Relaxed structures from a DFT study of one Ga atom on free-standing pristine hexagonal bilayer SiO2

They can include metastable forms and reference structures, such as a clean host or a free molecule. Learned potentials proposed many of the starting structures, and made any amorphous part.

A slab (GaO56Si28, net moment 1 μB), relaxed in r2SCAN+rVV10:
85
Lattice="13.1546 4.5569 0 -10.5236 9.1137 0 0 0 18" pbc="T T F"
O -1.332 2.305 6.275
O 1.301 2.256 6.274
O 3.931 2.302 6.276
O -5.235 4.557 6.273
O 0.027 4.556 6.276
O 5.288 4.557 6.273
O 10.549 4.557 6.274
O -6.594 6.812 6.276
O -1.331 6.81 6.273
O 3.932 6.812 6.273
O 9.194 6.811 6.276
O -3.962 6.861 6.273
O 1.3 6.86 6.273
O 6.563 6.859 6.273
O -7.864 9.114 6.275
O -2.603 9.114 6.273
O 2.657 9.115 6.276
O -3.961 11.368 6.272
O -1.33 11.418 6.276
O 1.299 11.367 6.275
O 3.932 11.415 6.275
Si 2.628 1.519 6.811
Si -0.001 3.037 6.811
Si 5.261 3.038 6.81
Si -5.263 6.076 6.81
Si -0.001 6.076 6.81
Si 5.261 6.076 6.809
Si 10.524 6.075 6.811
Si -7.895 7.596 6.811
Si -2.632 7.595 6.81
Si 2.63 7.595 6.81
Si 7.892 7.595 6.81
Si -2.632 10.633 6.81
Si 2.63 10.635 6.811
Si 0 12.153 6.811
O 2.631 1.52 8.424
O -0.001 3.039 8.424
O 5.263 3.039 8.421
O -5.261 6.075 8.421
O -0.001 6.079 8.421
O 5.261 6.076 8.421
O 10.521 6.077 8.424
O -7.893 7.595 8.424
O -2.632 7.595 8.421
O 2.629 7.593 8.421
O 7.89 7.597 8.421
O -2.634 10.632 8.421
O 2.63 10.631 8.424
O -0.002 12.151 8.424
Si 2.633 1.522 10.029
Si -0.002 3.042 10.029
Si 5.263 3.04 10.033
Si -5.261 6.076 10.033
Si -0.002 6.079 10.033
Si 5.261 6.076 10.033
Si 10.518 6.077 10.03
Si -7.89 7.594 10.029
Si -2.632 7.595 10.033
Si 2.63 7.592 10.033
Si 7.889 7.597 10.033
Si -2.634 10.631 10.033
Si 2.631 10.629 10.03
Si -0.004 12.15 10.03
O -1.334 2.307 10.588
O 1.326 2.3 10.589
O 3.944 2.286 10.568
O -5.257 4.558 10.571
O 0.002 4.559 10.569
O 5.27 4.558 10.57
O 10.498 4.557 10.589
O -6.579 6.832 10.569
O -3.949 6.84 10.57
O -1.319 6.832 10.57
O 1.311 6.841 10.571
O 3.941 6.827 10.57
O 6.571 6.844 10.57
O 9.202 6.831 10.569
O -7.862 9.115 10.588
O -2.628 9.114 10.57
O 2.637 9.112 10.569
O -3.95 11.387 10.571
O -1.32 11.395 10.569
O 1.299 11.364 10.588
O 3.958 11.372 10.589
Ga 0 0 11.728

A slab (GaO56Si28, net moment 1 μB), relaxed in r2SCAN+rVV10:
85
Lattice="13.1546 4.5569 0 -10.5236 9.1137 0 0 0 18" pbc="T T F"
O -1.343 2.273 5.678
O 1.288 2.258 5.669
O 3.92 2.272 5.676
O -0.016 4.543 5.669
O 5.247 4.543 5.681
O 10.508 4.545 5.675
O -6.606 6.816 5.675
O -3.975 6.83 5.675
O -1.344 6.814 5.674
O 1.288 6.83 5.675
O 3.919 6.814 5.682
O 6.549 6.829 5.679
O 9.18 6.817 5.676
O -7.909 9.101 5.674
O -2.645 9.101 5.675
O 2.615 9.1 5.678
O 7.876 9.101 5.677
O -3.974 11.371 5.678
O -1.343 11.387 5.677
O 1.287 11.372 5.677
O 3.917 11.386 5.675
Si 2.607 1.506 6.207
Si -0.022 3.026 6.206
Si 5.239 3.024 6.216
Si -5.287 6.064 6.213
Si -0.023 6.062 6.207
Si 5.239 6.062 6.219
Si 10.498 6.063 6.213
Si -7.918 7.581 6.211
Si -2.655 7.582 6.211
Si 2.607 7.581 6.216
Si 7.868 7.583 6.215
Si -2.654 10.619 6.214
Si 2.606 10.619 6.214
Si -0.024 12.14 6.213
O 2.598 1.51 7.82
O -0.013 3.03 7.821
O 5.237 3.016 7.827
O -5.287 6.067 7.824
O -0.025 6.052 7.82
O 5.241 6.063 7.829
O 10.5 6.065 7.824
O -7.919 7.584 7.823
O -2.653 7.58 7.823
O 2.599 7.581 7.827
O 7.871 7.585 7.826
O -2.651 10.617 7.825
O 2.606 10.621 7.825
O -0.023 12.143 7.825
Si 2.614 1.504 9.429
Si -0.022 3.025 9.429
Si 5.244 3.023 9.439
Si -5.288 6.067 9.436
Si -0.022 6.067 9.428
Si 5.24 6.062 9.442
Si 10.499 6.066 9.435
Si -7.921 7.581 9.435
Si -2.655 7.58 9.434
Si 2.609 7.583 9.439
Si 7.869 7.585 9.438
Si -2.65 10.617 9.437
Si 2.605 10.62 9.437
Si -0.023 12.143 9.437
O -1.338 2.274 9.964
O 1.302 2.276 9.979
O 3.928 2.257 9.973
O 0.007 4.545 9.978
O 5.265 4.541 9.97
O 10.509 4.548 9.973
O -6.606 6.822 9.972
O -3.979 6.837 9.972
O -1.351 6.798 9.969
O 1.279 6.842 9.974
O 3.925 6.827 9.97
O 6.553 6.83 9.976
O 9.186 6.825 9.973
O -7.922 9.102 9.969
O -2.631 9.097 9.972
O 2.611 9.102 9.974
O 7.875 9.105 9.973
O -3.973 11.361 9.974
O -1.342 11.39 9.973
O 1.288 11.377 9.973
O 3.918 11.384 9.973
Ga 1.831 4.093 12.331

A slab (GaO56Si28, net moment 1 μB), relaxed in r2SCAN+rVV10:
85
Lattice="13.1546 4.5569 0 -10.5236 9.1137 0 0 0 18" pbc="T T F"
O -1.334 2.308 6.83
O 1.33 2.309 6.831
O 6.577 2.278 6.844
O -5.259 4.559 6.846
O 5.266 4.558 6.847
O 10.492 4.556 6.828
O -3.946 6.838 6.849
O -1.316 6.839 6.848
O 1.312 6.836 6.844
O 3.942 6.829 6.847
O 6.572 6.842 6.848
O -7.862 9.116 6.832
O -2.63 9.115 6.848
O 1.297 11.36 6.83
O 3.961 11.366 6.832
O 3.946 2.282 6.871
O -0.004 4.559 6.871
O -6.577 6.839 6.872
O 9.204 6.833 6.871
O 2.633 9.111 6.869
O -1.317 11.393 6.869
Si 2.624 1.518 7.381
Si -0.003 3.032 7.38
Si 5.267 3.041 7.388
Si -5.257 6.076 7.389
Si -0.003 6.082 7.389
Si 5.26 6.076 7.386
Si 10.528 6.071 7.379
Si -7.9 7.601 7.381
Si -2.631 7.597 7.387
Si 2.628 7.588 7.388
Si 7.887 7.599 7.389
Si -2.635 10.631 7.388
Si 2.63 10.638 7.379
Si 0.006 12.155 7.378
Ga -0.003 0.002 8.999
O 2.59 1.498 9.001
O -0.002 2.991 9.001
O 5.279 3.044 8.999
O 10.563 6.05 9
O -5.248 6.07 9
O -0.002 6.092 8.999
O 5.259 6.075 8.998
O -7.936 7.621 9.001
O -2.631 7.598 8.999
O 2.624 7.577 8.998
O 7.878 7.606 8.999
O -2.644 10.627 8.999
O 2.629 10.677 8.999
O 0.041 12.174 8.999
Si 2.623 1.517 10.622
Si -0.003 3.03 10.622
Si 5.267 3.039 10.61
Si -5.257 6.075 10.61
Si -0.002 6.08 10.61
Si 5.261 6.075 10.61
Si 10.527 6.07 10.621
Si -7.899 7.599 10.622
Si -2.632 7.596 10.611
Si 2.628 7.587 10.609
Si 7.887 7.598 10.61
Si -2.635 10.63 10.61
Si 2.632 10.637 10.62
Si 0.006 12.153 10.619
O 3.944 2.285 11.128
O 0 4.557 11.128
O 5.273 4.557 11.149
O -6.577 6.835 11.13
O -1.318 6.835 11.15
O 3.939 6.824 11.148
O 6.569 6.845 11.149
O 9.2 6.827 11.128
O 2.634 9.11 11.128
O -1.317 11.391 11.129
O -1.337 2.309 11.17
O 1.328 2.304 11.172
O -5.256 4.558 11.153
O 10.493 4.554 11.169
O -3.947 6.839 11.15
O 1.311 6.837 11.154
O -7.858 9.115 11.171
O -2.63 9.113 11.15
O -3.949 11.386 11.154
O 1.299 11.36 11.167
O 3.962 11.363 11.169
